Relaxed crystal structures

K2WO4 (C2/m), relaxed in r2SCAN+U:
{"group": "C2/m", "cell": {"a": 12.385, "b": 6.096, "c": 7.536, "beta": 115.8}, "sites": [["K", "4i", 0.0078, 0, 0.2332], ["K", "4i", 0.3449, 0, 0.2529], ["W", "4i", 0.3244, 0, 0.7735], ["O", "4i", 0.1674, 0, 0.6149], ["O", "4i", 0.4128, 0, 0.6393], ["O", "8j", 0.1425, 0.2617, 0.0752]]}

Hg2WO4 (C2/c), relaxed in r2SCAN+U:
{"group": "C2/c", "cell": {"a": 8.792, "b": 11.65, "c": 4.94, "beta": 114.95}, "sites": [["Hg", "8f", 0.1415, 0.1111, 0.4784], ["W", "4e", 0, 0.5979, 0.25], ["O", "8f", 0.1325, 0.4513, 0.1502], ["O", "8f", 0.143, 0.3075, 0.7023]]}
